Relaxed crystal structures

Y2ZnNiSe5 (P63/mmc), relaxed in r2SCAN+rVV10:
{"group": "P6_3/mmc", "cell": {"a": 4.451, "c": 24.195}, "sites": [["Y", "4f", "1/3", "2/3", 0.5905], ["Zn", "2c", "1/3", "2/3", 0.25], ["Ni", "2b", 0, 0, 0.25], ["Se", "2d", "1/3", "2/3", 0.75], ["Se", "4e", 0, 0, 0.1528], ["Se", "4f", "1/3", "2/3", 0.044]]}

Y2ZnNiSe5 (C2/m), relaxed in r2SCAN+rVV10:
{"group": "C2/m", "cell": {"a": 13.345, "b": 4.07, "c": 19.456, "beta": 120.58}, "sites": [["Ni", "4i", 0.2069, 0, 0.0263], ["Se", "4i", 0.3868, 0, 0.0322], ["Se", "4i", 0.1996, 0, 0.1469], ["Y", "4i", 0.5951, 0, 0.1887], ["Se", "4i", 0.0038, 0, 0.2442], ["Y", "4i", 0.4121, 0, 0.2992], ["Se", "4i", 0.8059, 0, 0.34], ["Se", "4i", 0.6116, 0, 0.456], ["Zn", "4i", 0.8054, 0, 0.4643]]}

Y2ZnNiSe5 (Cm), relaxed in r2SCAN+rVV10:
{"group": "Cm", "cell": {"a": 6.939, "b": 12.081, "c": 32.325, "beta": 90}, "sites": [["Se", "2a", 0, 0, 0], ["Se", "4b", -0.0006, 0.3335, -0.0007], ["Y", "2a", 0.3359, 0, 0.0489], ["Y", "4b", 0.3325, 0.3323, 0.0489], ["Se", "2a", 0.6715, 0, 0.1], ["Se", "4b", 0.6654, 0.3353, 0.1], ["Y", "2a", 0.0019, 0, 0.1516], ["Se", "2a", 0.3299, 0, 0.2041], ["Se", "4b", 0.3353, 0.3354, 0.2042], ["Y", "2a", 0.6674, 0, 0.2549], ["Y", "4b", 0.6675, 0.332, 0.2548], ["Se", "2a", 0.0051, 0, 0.306], ["Se", "4b", -0.0006, 0.3353, 0.3059], ["Y", "2a", 0.3337, 0, 0.3575], ["Se", "2a", 0.6622, 0, 0.41], ["Se", "4b", 0.668, 0.3353, 0.4101], ["Y", "2a", -0.0001, 0, 0.4607], ["Y", "4b", 0, 0.332, 0.4608], ["Se", "2a", 0.3375, 0, 0.5119], ["Se", "4b", 0.332, 0.3356, 0.5119], ["Y", "2a", 0.6652, 0, 0.5634], ["Se", "2a", -0.0055, 0, 0.6182], ["Se", "4b", -0.0034, 0.3338, 0.6158], ["Zn", "2a", 0.337, 0, 0.644], ["Zn", "4b", 0.3252, 0.3346, 0.6445], ["Se", "2a", 0.3523, 0, 0.7198], ["Se", "4b", 0.3244, 0.3223, 0.7198], ["Ni", "2a", 0.6931, 0, 0.7368], ["Ni", "4b", 0.6573, 0.3447, 0.7378], ["Se", "2a", 0.6425, 0, 0.8099], ["Se", "4b", 0.675, 0.3204, 0.8106], ["Ni", "2a", 0.3037, 0, 0.8245], ["Ni", "4b", 0.346, 0.3457, 0.8268], ["Se", "2a", 0.3318, 0, 0.8989], ["Se", "4b", 0.3349, 0.3341, 0.9003], ["Zn", "2a", 0.0016, 0, 0.925], ["Zn", "4b", -0.001, 0.3342, 0.9232]]}

NiSe (F-43m), relaxed in r2SCAN+rVV10:
{"group": "F-43m", "cell": {"a": 5.262}, "sites": [["Ni", "4a", 0, 0, 0], ["Se", "4c", 0.25, 0.25, 0.25]]}

Y2ZnNiSe5 (P1), relaxed in r2SCAN+rVV10:
{"group": "P1", "cell": {"a": 7.036, "b": 7.03, "c": 42.251, "alpha": 89.98, "beta": 90.05, "gamma": 120.16}, "sites": [["Se", "1a", 0, 0, 0], ["Se", "1a", 0.3328, 0.6667, 0.0005], ["Se", "1a", 0.6661, 0.333, 0], ["Y", "1a", 0.3347, 0.0003, 0.0375], ["Y", "1a", -0.0013, 0.3339, 0.0374], ["Y", "1a", 0.6651, 0.6647, 0.0374], ["Se", "1a", 0.6715, -0.001, 0.0762], ["Se", "1a", -0.0009, 0.6712, 0.0762], ["Se", "1a", 0.3274, 0.3281, 0.0762], ["Y", "1a", 0.0005, -0.0006, 0.1154], ["Se", "1a", 0.3265, -0.0003, 0.1554], ["Se", "1a", -0.0014, 0.3274, 0.1556], ["Se", "1a", 0.6701, 0.6713, 0.1556], ["Y", "1a", 0.6652, -0.0007, 0.1939], ["Y", "1a", -0.003, 0.6628, 0.1938], ["Y", "1a", 0.3335, 0.3358, 0.1939], ["Se", "1a", 0.0041, -0.0012, 0.2326], ["Se", "1a", 0.3315, 0.671, 0.2325], ["Se", "1a", 0.6601, 0.3275, 0.2325], ["Y", "1a", 0.3308, -0.0009, 0.2718], ["Se", "1a", 0.6576, -0.0006, 0.3118], ["Se", "1a", 0.0014, 0.6708, 0.3119], ["Se", "1a", 0.33, 0.3272, 0.3119], ["Y", "1a", -0.0038, -0.0011, 0.3502], ["Y", "1a", 0.3283, 0.6625, 0.3502], ["Y", "1a", 0.6647, 0.3354, 0.3503], ["Se", "1a", 0.3352, -0.0015, 0.389], ["Se", "1a", -0.0085, 0.3271, 0.3889], ["Se", "1a", 0.6628, 0.6707, 0.3889], ["Y", "1a", 0.6619, -0.0012, 0.4281], ["Se", "1a", -0.0114, -0.0014, 0.4682], ["Se", "1a", 0.3326, 0.67, 0.4683], ["Se", "1a", 0.6612, 0.3266, 0.4683], ["Y", "1a", 0.3268, -0.0022, 0.5065], ["Y", "1a", -0.0037, 0.3348, 0.5066], ["Y", "1a", 0.6591, 0.6619, 0.5065], ["Se", "1a", 0.6662, -0.0008, 0.5454], ["Se", "1a", -0.007, 0.6689, 0.5453], ["Se", "1a", 0.3236, 0.3261, 0.5453], ["Y", "1a", -0.0082, -0.0025, 0.5848], ["Se", "1a", 0.1655, 0.8426, 0.6315], ["Se", "1a", 0.1471, 0.3268, 0.6314], ["Se", "1a", 0.6624, 0.8233, 0.6314], ["Ni", "1a", 0.3246, 0.6645, 0.6613], ["Ni", "1a", 0.8402, 0.6821, 0.6624], ["Ni", "1a", 0.3089, 0.1638, 0.6622], ["Ni", "1a", 0.8264, 0.1491, 0.6621], ["Se", "1a", -0.0079, -0.0014, 0.7044], ["Se", "1a", 0.4867, 0.0081, 0.6904], ["Se", "1a", -0.0193, 0.481, 0.6907], ["Se", "1a", 0.5063, 0.5028, 0.6904], ["Ni", "1a", 0.8161, 0.6226, 0.7234], ["Ni", "1a", 0.369, 0.1989, 0.7235], ["Ni", "1a", 0.7899, 0.1709, 0.7238], ["Se", "1a", 0.6611, -0.0038, 0.7731], ["Se", "1a", -0.0141, 0.6685, 0.7728], ["Se", "1a", 0.3302, 0.325, 0.7732], ["Zn", "1a", -0.009, -0.0003, 0.7928], ["Ni", "1a", 0.3169, 0.6561, 0.7857], ["Zn", "1a", 0.6609, 0.3265, 0.7924], ["Se", "1a", -0.0018, -0.0003, 0.85], ["Se", "1a", 0.3319, 0.666, 0.8436], ["Se", "1a", 0.6654, 0.3327, 0.8498], ["Zn", "1a", 0.3316, -0.0088, 0.8658], ["Zn", "1a", 0.0061, 0.3409, 0.866], ["Zn", "1a", 0.6565, 0.6652, 0.8658], ["Se", "1a", 0.3307, -0.004, 0.9241], ["Se", "1a", 0.0003, 0.3346, 0.9243], ["Se", "1a", 0.6618, 0.6654, 0.9242], ["Zn", "1a", -0.0018, -0.0012, 0.9421], ["Zn", "1a", 0.3317, 0.666, 0.9427], ["Zn", "1a", 0.6645, 0.3322, 0.9417]]}

Y2ZnNiSe5 (R3m), relaxed in r2SCAN+rVV10:
{"group": "R3m", "cell": {"a": 8.019, "c": 96.102}, "sites": [["Se", "9b", 0.4937, 0.5063, 0], ["Se", "3a", 0, 0, 0.0026], ["Ni", "9b", 0.1677, 0.8323, 0.007], ["Ni", "9b", 0.4986, 0.5014, 0.024], ["Se", "9b", 0.174, 0.826, 0.031], ["Se", "3a", 0, 0, 0.6955], ["Ni", "3a", 0, 0, 0.3726], ["Y", "3a", 0, 0, 0.0472], ["Zn", "3a", 0, 0, 0.721], ["Se", "9b", 0.8344, 0.1656, 0.0635], ["Se", "3a", 0, 0, 0.3975], ["Y", "9b", 0.1673, 0.8327, 0.0812], ["Se", "9b", 0.4999, 0.5001, 0.098], ["Se", "3a", 0, 0, 0.0981], ["Zn", "3a", 0, 0, 0.774], ["Y", "3a", 0, 0, 0.4489], ["Zn", "3a", 0, 0, 0.1242], ["Se", "9b", 0.1679, 0.8321, 0.1326], ["Se", "3a", 0, 0, 0.7996], ["Y", "9b", 0.4999, 0.5001, 0.1501], ["Se", "9b", 0.8327, 0.1673, 0.167], ["Se", "3a", 0, 0, 0.5003], ["Zn", "3a", 0, 0, 0.1762], ["Y", "3a", 0, 0, 0.8512], ["Zn", "3a", 0, 0, 0.5265], ["Se", "9b", 0.5012, 0.4988, 0.2015], ["Se", "3a", 0, 0, 0.2018], ["Y", "9b", 0.8333, 0.1667, 0.219], ["Se", "9b", 0.1654, 0.8346, 0.236], ["Se", "3a", 0, 0, 0.9026], ["Zn", "3a", 0, 0, 0.578], ["Y", "3a", 0, 0, 0.2537], ["Zn", "3a", 0, 0, 0.9288], ["Se", "9b", 0.8341, 0.1659, 0.2706], ["Se", "3a", 0, 0, 0.6035], ["Y", "9b", 0.1708, 0.8292, 0.288], ["Se", "9b", 0.4944, 0.5056, 0.3056], ["Se", "3a", 0, 0, 0.3035], ["Zn", "3a", 0, 0, 0.9739], ["Ni", "3a", 0, 0, 0.3276]]}

Y2ZnNiSe5 (P-3m1), relaxed in r2SCAN+rVV10:
{"group": "P-3m1", "cell": {"a": 4.084, "c": 30.073}, "sites": [["Se", "2d", "1/3", "2/3", 0.0356], ["Ni", "2d", "2/3", "1/3", 0.0417], ["Se", "2d", "2/3", "1/3", 0.1231], ["Y", "2d", "1/3", "2/3", 0.1721], ["Se", "2c", 0, 0, 0.2314], ["Y", "2d", "2/3", "1/3", 0.2937], ["Se", "2d", "1/3", "2/3", 0.3398], ["Zn", "2d", "1/3", "2/3", 0.4677], ["Se", "2d", "2/3", "1/3", 0.4452]]}

NiSe (C2/m), relaxed in r2SCAN+rVV10:
{"group": "C2/m", "cell": {"a": 7.353, "b": 3.875, "c": 5.002, "beta": 90.78}, "sites": [["Ni", "4i", 0.1662, 0, 0.2483], ["Se", "4i", 0.1537, 0, 0.7493]]}

Y2ZnNiSe5 (Cmc21), relaxed in r2SCAN+rVV10:
{"group": "Cmc2_1", "cell": {"a": 3.92, "b": 12.797, "c": 15.948}, "sites": [["Ni", "4a", 0, 0.0016, 0], ["Y", "4a", 0, 0.2851, 0.0976], ["Zn", "4a", 0, 0.2842, 0.3934], ["Y", "4a", 0, 0.5287, 0.2682], ["Se", "4a", 0, 0.1889, 0.2594], ["Se", "4a", 0, 0.3575, 0.5425], ["Se", "4a", 0, 0.3877, 0.9444], ["Se", "4a", 0, 0.0655, 0.6479], ["Se", "4a", 0, 0.0891, 0.8645]]}

Y2ZnNiSe5 (Cmc21), relaxed in r2SCAN+rVV10:
{"group": "Cmc2_1", "cell": {"a": 3.915, "b": 16.906, "c": 11.605}, "sites": [["Ni", "4a", 0, 0.7964, 0], ["Se", "4a", 0, 0.3039, 0.162], ["Se", "4a", 0, 0.2842, 0.859], ["Se", "4a", 0, 0.9502, 0.9468], ["Se", "4a", 0, 0.6486, 0.0183], ["Zn", "4a", 0, 0.4333, 0.0563], ["Se", "4a", 0, 0.5006, 0.2351], ["Y", "4a", 0, 0.131, 0.2168], ["Y", "4a", 0, 0.8855, 0.3306]]}

Y2ZnNiSe5 (Pm), relaxed in r2SCAN+rVV10:
{"group": "Pm", "cell": {"a": 7.015, "b": 3.994, "c": 30.956, "beta": 92.21}, "sites": [["Se", "1a", 0, 0, 0], ["Se", "1b", 0.4709, 0.5, 0.0027], ["Y", "1a", 0.3291, 0, 0.0565], ["Y", "1b", 0.8232, 0.5, 0.0488], ["Se", "1a", 0.6805, 0, 0.1035], ["Se", "1b", 0.1485, 0.5, 0.1075], ["Ni", "1a", -0.0087, 0, 0.1504], ["Se", "1a", 0.2889, 0, 0.2007], ["Se", "1b", 0.8483, 0.5, 0.1945], ["Y", "1a", 0.6499, 0, 0.2409], ["Y", "1b", 0.1628, 0.5, 0.2573], ["Se", "1a", -0.0345, 0, 0.3041], ["Se", "1b", 0.5234, 0.5, 0.2979], ["Ni", "1b", 0.8202, 0.5, 0.3474], ["Se", "1a", 0.6728, 0, 0.3913], ["Se", "1b", 0.1194, 0.5, 0.397], ["Y", "1a", -0.0095, 0, 0.4533], ["Y", "1b", 0.4784, 0.5, 0.4385], ["Se", "1a", 0.3495, 0, 0.4951], ["Se", "1b", 0.7957, 0.5, 0.5008], ["Ni", "1a", 0.6491, 0, 0.5441], ["Se", "1a", 0.9479, 0, 0.5938], ["Se", "1b", 0.5027, 0.5, 0.5882], ["Y", "1a", 0.3073, 0, 0.6352], ["Y", "1b", 0.8204, 0.5, 0.6502], ["Se", "1a", 0.6249, 0, 0.6977], ["Se", "1b", 0.1789, 0.5, 0.6917], ["Ni", "1b", 0.4827, 0.5, 0.7383], ["Se", "1a", 0.3121, 0, 0.7886], ["Se", "1b", 0.7702, 0.5, 0.7931], ["Zn", "1a", 0.6322, 0, 0.8252], ["Zn", "1b", 0.1204, 0.5, 0.8115], ["Se", "1a", 0.6372, 0, 0.9027], ["Se", "1b", 0.1355, 0.5, 0.8923], ["Zn", "1a", -0.0193, 0, 0.9212], ["Zn", "1b", 0.4633, 0.5, 0.9232]]}

Y2ZnNiSe5 (Cm), no spin, relaxed in r2SCAN+rVV10:
{"group": "Cm", "cell": {"a": 6.894, "b": 11.942, "c": 32.314, "beta": 90.04}, "sites": [["Se", "2a", 0, 0, 0], ["Se", "4b", 0, 0.3334, 0.0001], ["Y", "2a", 0.3347, 0, 0.0501], ["Y", "4b", 0.333, 0.3328, 0.0501], ["Se", "2a", 0.6698, 0, 0.1016], ["Se", "4b", 0.6658, 0.3346, 0.1015], ["Y", "2a", 0.0013, 0, 0.1539], ["Se", "2a", 0.3306, 0, 0.2061], ["Se", "4b", 0.3344, 0.3347, 0.2062], ["Y", "2a", 0.6669, 0, 0.2575], ["Y", "4b", 0.6667, 0.3323, 0.2575], ["Se", "2a", 0.0031, 0, 0.309], ["Se", "4b", -0.001, 0.3346, 0.3088], ["Y", "2a", 0.3329, 0, 0.3612], ["Se", "2a", 0.6629, 0, 0.4134], ["Se", "4b", 0.6667, 0.3346, 0.4135], ["Y", "2a", -0.001, 0, 0.4649], ["Y", "4b", -0.0009, 0.3323, 0.4648], ["Se", "2a", 0.335, 0, 0.5163], ["Se", "4b", 0.3316, 0.3343, 0.5161], ["Y", "2a", 0.6651, 0, 0.5683], ["Se", "2a", 0.0015, 0, 0.6204], ["Se", "4b", 0.0049, 0.3353, 0.6232], ["Ni", "2a", 0.3306, 0, 0.6405], ["Ni", "4b", 0.3399, 0.3343, 0.6395], ["Se", "2a", 0.3601, 0, 0.7103], ["Se", "4b", 0.3202, 0.3234, 0.7096], ["Ni", "2a", 0.696, 0, 0.727], ["Ni", "4b", 0.6523, 0.348, 0.725], ["Se", "2a", 0.6679, 0, 0.7994], ["Se", "4b", 0.6637, 0.3347, 0.7976], ["Zn", "2a", 0.3322, 0, 0.824], ["Zn", "4b", 0.3318, 0.332, 0.824], ["Se", "2a", 0.3323, 0, 0.8996], ["Se", "4b", 0.3324, 0.3327, 0.8996], ["Zn", "2a", -0.0013, 0, 0.9248], ["Zn", "4b", -0.0007, 0.3335, 0.9247]]}

Y2ZnNiSe5 (P-4m2), relaxed in r2SCAN+rVV10:
{"group": "P-4m2", "cell": {"a": 3.955, "c": 53.195}, "sites": [["Y", "2g", 0, 0.5, 0.1306], ["Y", "2g", 0, 0.5, 0.2817], ["Y", "2g", 0, 0.5, 0.6467], ["Y", "2g", 0, 0.5, 0.7978], ["Zn", "2g", 0, 0.5, 0.4197], ["Zn", "2g", 0, 0.5, 0.5268], ["Ni", "2g", 0, 0.5, 0.0223], ["Ni", "2g", 0, 0.5, 0.9321], ["Se", "1a", 0, 0, 0], ["Se", "1d", 0, 0, 0.5], ["Se", "2e", 0, 0, 0.091], ["Se", "2e", 0, 0, 0.3929], ["Se", "2f", 0.5, 0.5, 0.0449], ["Se", "2f", 0.5, 0.5, 0.2419], ["Se", "2f", 0.5, 0.5, 0.4465], ["Se", "2g", 0, 0.5, 0.1868], ["Se", "2g", 0, 0.5, 0.3381], ["Se", "2g", 0, 0.5, 0.703], ["Se", "2g", 0, 0.5, 0.8545]]}
